Relaxed structures: Fm-3m LiI(100) on Cmcm Sr3Sn2O7(100)

2 cells of LiI(100) on 1 of Sr3Sn2O7(100), with [010] along [001]; the film is strained by −3.0% and −4.4% in the plane and +2.9% along its normal. The learned potential PET-MAD placed the film on the substrate, for up to three pairs of terminations. DFT then relaxed up to 6 Å on each side of the interface, with the rest of the substrate held and the rest of the film rigid, and the same atoms of each slab alone.

The interface (14 I, 14 Li, 28 O, 8 Sn and 12 Sr atoms), relaxed in r2SCAN+rVV10:
76
Lattice="5.7091 0 0 0 5.7909 0 0 0 53.76" pbc="T T F"
O 1.438 1.78 7.1
O 4.27 4.007 7.1
Sr 4.271 1.554 7.32
Sr 1.43 4.234 7.322
O 5.701 0.005 8.844
O 2.845 5.782 8.857
Sn 1.426 1.437 9.098
Sn 4.282 4.35 9.099
O 0.005 2.9 9.409
O 2.86 2.887 9.416
O 1.421 1.052 11.118
Sr 4.281 1.466 11.129
Sr 1.431 4.325 11.127
O 4.282 4.738 11.118
O 0 2.896 12.839
O 2.854 2.896 12.839
Sn 1.427 1.442 13.134
Sn 4.282 4.349 13.134
O 0 0 13.377
O 2.854 0 13.377
Sr 4.282 1.51 14.95
Sr 1.427 4.281 14.95
O 1.427 1.758 15.161
O 4.282 4.033 15.161
O 4.282 1.137 17.333
O 1.427 4.654 17.333
Sr 1.427 1.386 17.544
Sr 4.282 4.405 17.544
O 0 2.896 19.117
O 2.854 2.896 19.117
Sn 4.282 1.453 19.359
Sn 1.427 4.338 19.359
O 0 0 19.655
O 2.854 0 19.655
Sr 1.471 1.44 21.368
O 4.238 1.82 21.374
O 1.383 3.972 21.374
Sr 4.325 4.351 21.369
O 0.114 0.14 23.123
O 2.969 5.652 23.123
Sn 4.252 1.459 23.398
Sn 1.397 4.333 23.398
O 2.672 2.739 23.585
O 5.526 3.054 23.585
Sr 1.302 1.361 25.168
Sr 4.156 4.431 25.168
O 4.319 1.171 25.416
O 1.464 4.622 25.417
Li 4.254 1.35 27.327
Li 1.399 4.444 27.327
I 1.439 1.487 28.293
I 4.294 4.311 28.293
I 4.285 1.449 31.428
I 1.431 4.353 31.428
Li 1.43 1.458 31.629
Li 4.284 4.344 31.63
I 1.43 1.454 34.526
Li 4.285 1.454 34.526
Li 1.43 4.349 34.526
I 4.285 4.349 34.526
Li 1.43 1.454 37.597
I 4.285 1.454 37.597
I 1.43 4.349 37.597
Li 4.285 4.349 37.597
I 1.43 1.454 40.669
Li 4.285 1.454 40.669
Li 1.43 4.349 40.669
I 4.285 4.349 40.669
I 4.288 1.453 43.661
I 1.433 4.349 43.661
Li 1.431 1.456 43.88
Li 4.286 4.352 43.88
Li 4.285 1.457 46.477
Li 1.431 4.352 46.477
I 1.433 1.454 46.809
I 4.287 4.35 46.809

The strained slab of Fm-3m LiI(100) alone (14 I and 14 Li atoms), relaxed in r2SCAN+rVV10:
28
Lattice="5.7091 0 0 0 5.7909 0 0 0 32" pbc="T T F"
I 1.424 1.457 6.785
I 4.279 4.352 6.785
Li 4.277 1.459 7.12
Li 1.422 4.355 7.12
Li 1.427 1.468 9.72
Li 4.281 4.364 9.72
I 4.282 1.465 9.937
I 1.427 4.361 9.937
I 1.423 1.46 12.932
Li 4.277 1.46 12.932
Li 1.423 4.356 12.932
I 4.277 4.356 12.932
Li 1.423 1.46 16.003
I 4.277 1.46 16.003
I 1.423 4.356 16.003
Li 4.277 4.356 16.003
I 1.423 1.46 19.074
Li 4.277 1.46 19.074
Li 1.423 4.356 19.074
I 4.277 4.356 19.074
I 4.28 1.46 22.067
I 1.425 4.355 22.067
Li 1.423 1.463 22.286
Li 4.278 4.358 22.286
Li 4.277 1.464 24.883
Li 1.423 4.359 24.883
I 1.425 1.461 25.215
I 4.28 4.356 25.215
